Relaxed structures from a DFT study of these cases:
- a large monolayer island on the (100) surface of TiN (Fm-3m); unreconstructed
- the step along [010] on the (100) surface of TiN (Fm-3m); unreconstructed, one layer high
- the step along [011] on the (100) surface of TiN (Fm-3m); unreconstructed, one layer high

They can include metastable forms, forms that only their symmetry keeps from distorting, and reference structures, such as a clean host or a free molecule. Many lattices were held, and may come from another functional.

A slab (29 N and 30 Ti atoms), relaxed in PBEsol:
59
Lattice="2.9776 0 0 1.4888 10.632 0 0 0 29.1" pbc="T T F"
Ti 2.978 0.406 6.172
N 1.489 1.72 6.239
Ti 2.978 3.158 6.744
N 1.489 4.604 6.856
Ti 2.978 5.998 7.309
N 1.489 7.466 7.411
Ti 2.978 8.847 7.781
N 1.489 10.406 8.014
Ti 1.489 1.245 8.4
N 2.978 2.719 8.677
Ti 1.489 4.162 8.993
N 2.978 5.621 9.255
Ti 1.489 7.091 9.562
N 2.978 8.546 9.803
Ti 1.489 10.003 10.063
N 1.489 0.818 10.441
Ti 2.978 2.292 10.708
N 1.489 3.745 11.042
Ti 2.978 5.215 11.306
N 1.489 6.668 11.613
Ti 2.978 8.133 11.898
N 1.489 9.589 12.172
Ti 1.489 0.401 12.512
N 2.978 1.871 12.767
Ti 1.489 3.326 13.107
N 2.978 4.794 13.362
Ti 1.489 6.251 13.678
N 2.978 7.717 13.941
Ti 1.489 9.171 14.264
N 1.489 0 14.55
Ti 2.978 1.461 14.836
N 1.489 2.915 15.159
Ti 2.978 4.381 15.422
N 1.489 5.838 15.738
Ti 2.978 7.306 15.993
N 1.489 8.761 16.333
Ti 2.978 10.231 16.588
N 2.978 1.043 16.928
Ti 1.489 2.499 17.202
N 2.978 3.964 17.487
Ti 1.489 5.417 17.794
N 2.978 6.887 18.058
Ti 1.489 8.34 18.392
N 2.978 9.814 18.659
Ti 2.978 0.629 19.037
N 1.489 2.086 19.297
Ti 2.978 3.541 19.538
N 1.489 5.011 19.845
Ti 2.978 6.47 20.107
N 1.489 7.913 20.423
Ti 2.978 9.387 20.7
N 2.978 0.226 21.086
Ti 1.489 1.785 21.319
N 2.978 3.166 21.689
Ti 1.489 4.634 21.791
N 2.978 6.028 22.244
Ti 1.489 7.474 22.356
N 2.978 8.912 22.861
Ti 1.489 10.226 22.928

A slab (21 N and 22 Ti atoms), relaxed in PBEsol:
43
Lattice="2.9776 0 0 1.4888 10.632 0 0 0 24.4" pbc="T T F"
Ti 1.489 1.448 6.189
N 2.978 2.761 6.255
Ti 1.489 4.201 6.758
N 2.978 5.648 6.866
Ti 1.489 7.044 7.326
N 2.978 8.511 7.423
Ti 1.489 9.888 7.811
N 1.489 0.815 8.026
Ti 2.978 2.286 8.42
N 1.489 3.761 8.683
Ti 2.978 5.199 9.009
N 1.489 6.666 9.254
Ti 2.978 8.134 9.586
N 1.489 9.59 9.815
Ti 1.489 0.413 10.084
N 2.978 1.859 10.459
Ti 1.489 3.335 10.711
N 2.978 4.791 11.053
Ti 1.489 6.267 11.295
N 2.978 7.714 11.636
Ti 1.489 9.186 11.884
N 1.489 0 12.2
Ti 2.978 1.446 12.516
N 1.489 2.918 12.764
Ti 2.978 4.365 13.105
N 1.489 5.841 13.347
Ti 2.978 7.297 13.689
N 1.489 8.773 13.941
Ti 2.978 10.219 14.316
N 2.978 1.042 14.585
Ti 1.489 2.498 14.814
N 2.978 3.966 15.146
Ti 1.489 5.433 15.391
N 2.978 6.871 15.717
Ti 1.489 8.346 15.98
N 2.978 9.817 16.374
Ti 2.978 0.744 16.589
N 1.489 2.121 16.977
Ti 2.978 3.588 17.074
N 1.489 4.984 17.534
Ti 2.978 6.431 17.642
N 1.489 7.871 18.145
Ti 2.978 9.184 18.211

A slab (30 N and 29 Ti atoms), relaxed in PBEsol:
59
Lattice="2.9776 0 0 1.4888 10.632 0 0 0 29.1" pbc="T T F"
N 1.489 0.49 6.124
Ti 2.978 1.687 6.418
N 1.489 3.232 6.591
Ti 2.978 4.606 7.031
N 1.489 6.066 7.147
Ti 2.978 7.46 7.605
N 1.489 8.913 7.742
Ti 2.978 10.337 7.874
N 2.978 1.242 8.336
Ti 1.489 2.741 8.702
N 2.978 4.182 8.966
Ti 1.489 5.62 9.273
N 2.978 7.094 9.548
Ti 1.489 8.576 9.869
N 2.978 10.007 10.092
Ti 2.978 0.807 10.394
N 1.489 2.276 10.729
Ti 2.978 3.753 11.005
N 1.489 5.208 11.331
Ti 2.978 6.676 11.601
N 1.489 8.137 11.91
Ti 2.978 9.588 12.209
N 2.978 0.415 12.473
Ti 1.489 1.868 12.783
N 2.978 3.333 13.066
Ti 1.489 4.792 13.396
N 2.978 6.257 13.653
Ti 1.489 7.713 13.966
N 2.978 9.173 14.26
Ti 0 0 14.55
N 1.489 1.459 14.84
Ti 2.978 2.919 15.134
N 1.489 4.375 15.447
Ti 2.978 5.84 15.704
N 1.489 7.299 16.034
Ti 2.978 8.764 16.317
N 1.489 10.217 16.627
Ti 1.489 1.044 16.891
N 2.978 2.495 17.19
Ti 1.489 3.956 17.499
N 2.978 5.424 17.769
Ti 1.489 6.879 18.095
N 2.978 8.356 18.371
Ti 1.489 9.825 18.706
N 1.489 0.625 19.008
Ti 2.978 2.056 19.231
N 1.489 3.538 19.552
Ti 2.978 5.012 19.827
N 1.489 6.45 20.134
Ti 2.978 7.891 20.398
N 1.489 9.39 20.764
Ti 1.489 0.295 21.226
N 2.978 1.719 21.358
Ti 1.489 3.172 21.495
N 2.978 4.566 21.953
Ti 1.489 6.026 22.069
N 2.978 7.4 22.509
Ti 1.489 8.945 22.682
N 2.978 10.142 22.976

A slab (22 N and 21 Ti atoms), relaxed in PBEsol:
43
Lattice="2.9776 0 0 1.4888 10.632 0 0 0 24.4" pbc="T T F"
N 2.978 1.534 6.132
Ti 1.489 2.731 6.423
N 2.978 4.278 6.59
Ti 1.489 5.649 7.041
N 2.978 7.111 7.163
Ti 1.489 8.505 7.624
N 2.978 9.956 7.752
Ti 2.978 0.747 7.881
N 1.489 2.289 8.341
Ti 2.978 3.789 8.702
N 1.489 5.228 8.967
Ti 2.978 6.657 9.293
N 1.489 8.137 9.555
Ti 2.978 9.622 9.889
N 2.978 0.422 10.092
Ti 1.489 1.847 10.397
N 2.978 3.319 10.737
Ti 1.489 4.799 10.991
N 2.978 6.254 11.35
Ti 1.489 7.729 11.604
N 2.978 9.178 11.939
Ti 0 0 12.2
N 1.489 1.454 12.461
Ti 2.978 2.903 12.796
N 1.489 4.378 13.05
Ti 2.978 5.833 13.409
N 1.489 7.313 13.663
Ti 2.978 8.785 14.003
N 1.489 10.21 14.308
Ti 1.489 1.01 14.511
N 2.978 2.495 14.845
Ti 1.489 3.975 15.107
N 2.978 5.404 15.433
Ti 1.489 6.843 15.698
N 2.978 8.343 16.059
Ti 1.489 9.885 16.519
N 1.489 0.676 16.648
Ti 2.978 2.127 16.776
N 1.489 3.521 17.237
Ti 2.978 4.983 17.359
N 1.489 6.354 17.81
Ti 2.978 7.901 17.977
N 1.489 9.098 18.268

A slab (38 N and 39 Ti atoms), relaxed in PBEsol:
77
Lattice="2.9776 0 0 1.4888 13.5634 0 0 0 29.6" pbc="T T F"
Ti 1.489 12.148 6.173
N 2.978 13.468 6.189
Ti 2.978 1.356 6.635
N 1.489 2.82 6.681
Ti 2.978 4.228 7.083
N 1.489 5.705 7.138
Ti 2.978 7.146 7.527
N 1.489 8.609 7.559
Ti 2.978 10.005 7.87
N 1.489 11.582 8.036
Ti 2.978 13.065 8.364
N 2.978 0.995 8.575
Ti 1.489 2.463 8.844
N 2.978 3.923 9.039
Ti 1.489 5.382 9.287
N 2.978 6.853 9.489
Ti 1.489 8.326 9.725
N 2.978 9.795 9.906
Ti 1.489 11.272 10.103
N 2.978 12.732 10.422
Ti 2.978 0.645 10.615
N 1.489 2.113 10.907
Ti 2.978 3.595 11.105
N 1.489 5.061 11.362
Ti 2.978 6.54 11.56
N 1.489 8.003 11.799
Ti 2.978 9.475 12.014
N 1.489 10.945 12.23
Ti 2.978 12.404 12.507
N 2.978 0.32 12.703
Ti 1.489 1.788 12.987
N 2.978 3.266 13.181
Ti 1.489 4.732 13.447
N 2.978 6.209 13.635
Ti 1.489 7.678 13.888
N 2.978 9.153 14.081
Ti 1.489 10.616 14.339
N 2.978 12.092 14.556
Ti 0 0 14.8
N 1.489 1.471 15.044
Ti 2.978 2.947 15.261
N 1.489 4.41 15.519
Ti 2.978 5.885 15.712
N 1.489 7.355 15.965
Ti 2.978 8.832 16.153
N 1.489 10.298 16.419
Ti 2.978 11.775 16.613
N 1.489 13.244 16.897
Ti 1.489 1.159 17.093
N 2.978 2.619 17.37
Ti 1.489 4.088 17.586
N 2.978 5.56 17.801
Ti 1.489 7.023 18.04
N 2.978 8.503 18.238
Ti 1.489 9.968 18.495
N 2.978 11.451 18.693
Ti 1.489 12.918 18.985
N 1.489 0.832 19.178
Ti 2.978 2.291 19.497
N 1.489 3.768 19.694
Ti 2.978 5.237 19.875
N 1.489 6.711 20.111
Ti 2.978 8.181 20.313
N 1.489 9.641 20.561
Ti 2.978 11.101 20.756
N 1.489 12.568 21.025
Ti 1.489 0.499 21.236
N 2.978 1.982 21.564
Ti 1.489 3.558 21.73
N 2.978 4.955 22.041
Ti 1.489 6.418 22.073
N 2.978 7.859 22.462
Ti 1.489 9.336 22.517
N 2.978 10.744 22.919
Ti 1.489 12.208 22.965
N 1.489 0.095 23.411
Ti 2.978 1.416 23.427

A slab (27 N and 28 Ti atoms), relaxed in PBEsol:
55
Lattice="2.9776 0 0 1.4888 13.5634 0 0 0 24.5" pbc="T T F"
Ti 1.489 1.193 6.173
N 2.978 2.513 6.187
Ti 1.489 3.966 6.628
N 2.978 5.432 6.669
Ti 1.489 6.841 7.072
N 2.978 8.323 7.13
Ti 1.489 9.762 7.53
N 2.978 11.226 7.56
Ti 1.489 12.617 7.889
N 1.489 0.631 8.035
Ti 2.978 2.111 8.364
N 1.489 3.607 8.567
Ti 2.978 5.077 8.834
N 1.489 6.536 9.022
Ti 2.978 7.988 9.283
N 1.489 9.469 9.473
Ti 2.978 10.944 9.739
N 1.489 12.413 9.907
Ti 1.489 0.327 10.109
N 2.978 1.779 10.427
Ti 1.489 3.256 10.607
N 2.978 4.727 10.896
Ti 1.489 6.212 11.076
N 2.978 7.679 11.353
Ti 1.489 9.166 11.533
N 2.978 10.625 11.813
Ti 1.489 12.102 11.989
N 1.489 0 12.25
Ti 2.978 1.461 12.511
N 1.489 2.939 12.687
Ti 2.978 4.397 12.967
N 1.489 5.884 13.147
Ti 2.978 7.351 13.424
N 1.489 8.836 13.604
Ti 2.978 10.307 13.893
N 1.489 11.784 14.073
Ti 2.978 13.236 14.391
N 2.978 1.15 14.593
Ti 1.489 2.62 14.761
N 2.978 4.095 15.027
Ti 1.489 5.576 15.217
N 2.978 7.028 15.478
Ti 1.489 8.487 15.666
N 2.978 9.956 15.933
Ti 1.489 11.452 16.136
N 2.978 12.933 16.465
Ti 2.978 0.946 16.611
N 1.489 2.338 16.94
Ti 2.978 3.801 16.97
N 1.489 5.241 17.37
Ti 2.978 6.722 17.428
N 1.489 8.131 17.831
Ti 2.978 9.598 17.872
N 1.489 11.05 18.313
Ti 2.978 12.371 18.327

A slab (39 N and 38 Ti atoms), relaxed in PBEsol:
77
Lattice="2.9776 0 0 1.4888 13.5634 0 0 0 29.6" pbc="T T F"
N 2.978 12.221 6.113
Ti 1.489 13.427 6.363
N 1.489 1.424 6.469
Ti 2.978 2.807 6.86
N 1.489 4.286 6.915
Ti 2.978 5.712 7.313
N 1.489 7.173 7.36
Ti 2.978 8.595 7.751
N 1.489 10.064 7.817
Ti 2.978 11.498 7.894
N 1.489 13.059 8.294
Ti 1.489 1.005 8.603
N 2.978 2.462 8.802
Ti 1.489 3.919 9.063
N 2.978 5.395 9.268
Ti 1.489 6.864 9.514
N 2.978 8.33 9.714
Ti 1.489 9.812 9.955
N 2.978 11.264 10.128
Ti 1.489 12.719 10.363
N 1.489 0.629 10.651
Ti 2.978 2.111 10.851
N 1.489 3.585 11.132
Ti 2.978 5.069 11.34
N 1.489 6.533 11.586
Ti 2.978 8.008 11.779
N 1.489 9.481 12.029
Ti 2.978 10.946 12.259
N 1.489 12.412 12.465
Ti 1.489 0.31 12.72
N 2.978 1.791 12.944
Ti 1.489 3.261 13.206
N 2.978 4.737 13.41
Ti 1.489 6.204 13.666
N 2.978 7.683 13.859
Ti 1.489 9.153 14.112
N 2.978 10.628 14.328
Ti 1.489 12.096 14.563
N 1.489 0 14.8
Ti 2.978 1.467 15.037
N 1.489 2.936 15.272
Ti 2.978 4.411 15.488
N 1.489 5.881 15.741
Ti 2.978 7.359 15.934
N 1.489 8.827 16.19
Ti 2.978 10.303 16.394
N 1.489 11.773 16.656
Ti 2.978 13.253 16.88
N 2.978 1.151 17.135
Ti 1.489 2.617 17.341
N 2.978 4.083 17.571
Ti 1.489 5.556 17.821
N 2.978 7.031 18.014
Ti 1.489 8.494 18.26
N 2.978 9.979 18.468
Ti 1.489 11.453 18.749
N 2.978 12.934 18.949
Ti 2.978 0.844 19.237
N 1.489 2.299 19.472
Ti 2.978 3.751 19.645
N 1.489 5.234 19.886
Ti 2.978 6.7 20.086
N 1.489 8.168 20.332
Ti 2.978 9.645 20.537
N 1.489 11.101 20.798
Ti 2.978 12.559 20.997
N 2.978 0.504 21.306
Ti 1.489 2.066 21.706
N 2.978 3.5 21.783
Ti 1.489 4.968 21.849
N 2.978 6.39 22.24
Ti 1.489 7.851 22.287
N 2.978 9.277 22.685
Ti 1.489 10.756 22.74
N 2.978 12.14 23.131
Ti 2.978 0.136 23.237
N 1.489 1.342 23.487

A slab (28 N and 27 Ti atoms), relaxed in PBEsol:
55
Lattice="2.9776 0 0 1.4888 13.5634 0 0 0 24.5" pbc="T T F"
N 2.978 1.277 6.112
Ti 1.489 2.491 6.354
N 2.978 4.046 6.452
Ti 1.489 5.431 6.847
N 2.978 6.914 6.905
Ti 1.489 8.341 7.313
N 2.978 9.802 7.362
Ti 1.489 11.219 7.761
N 2.978 12.688 7.829
Ti 2.978 0.559 7.887
N 1.489 2.119 8.286
Ti 2.978 3.629 8.585
N 1.489 5.088 8.784
Ti 2.978 6.539 9.053
N 1.489 8.022 9.256
Ti 2.978 9.488 9.522
N 1.489 10.956 9.715
Ti 2.978 12.438 9.975
N 2.978 0.322 10.121
Ti 1.489 1.773 10.359
N 2.978 3.248 10.639
Ti 1.489 4.731 10.823
N 2.978 6.208 11.122
Ti 1.489 7.698 11.314
N 2.978 9.156 11.596
Ti 1.489 10.638 11.784
N 2.978 12.102 12.052
Ti 0 0 12.25
N 1.489 1.461 12.448
Ti 2.978 2.925 12.716
N 1.489 4.408 12.904
Ti 2.978 5.866 13.186
N 1.489 7.355 13.378
Ti 2.978 8.833 13.677
N 1.489 10.316 13.861
Ti 2.978 11.791 14.141
N 1.489 13.241 14.379
Ti 1.489 1.125 14.525
N 2.978 2.607 14.785
Ti 1.489 4.076 14.978
N 2.978 5.542 15.244
Ti 1.489 7.025 15.447
N 2.978 8.475 15.716
Ti 1.489 9.934 15.915
N 2.978 11.445 16.214
Ti 1.489 13.004 16.613
N 1.489 0.876 16.671
Ti 2.978 2.345 16.739
N 1.489 3.761 17.138
Ti 2.978 5.223 17.187
N 1.489 6.649 17.595
Ti 2.978 8.132 17.653
N 1.489 9.518 18.048
Ti 2.978 11.072 18.146
N 1.489 12.287 18.388
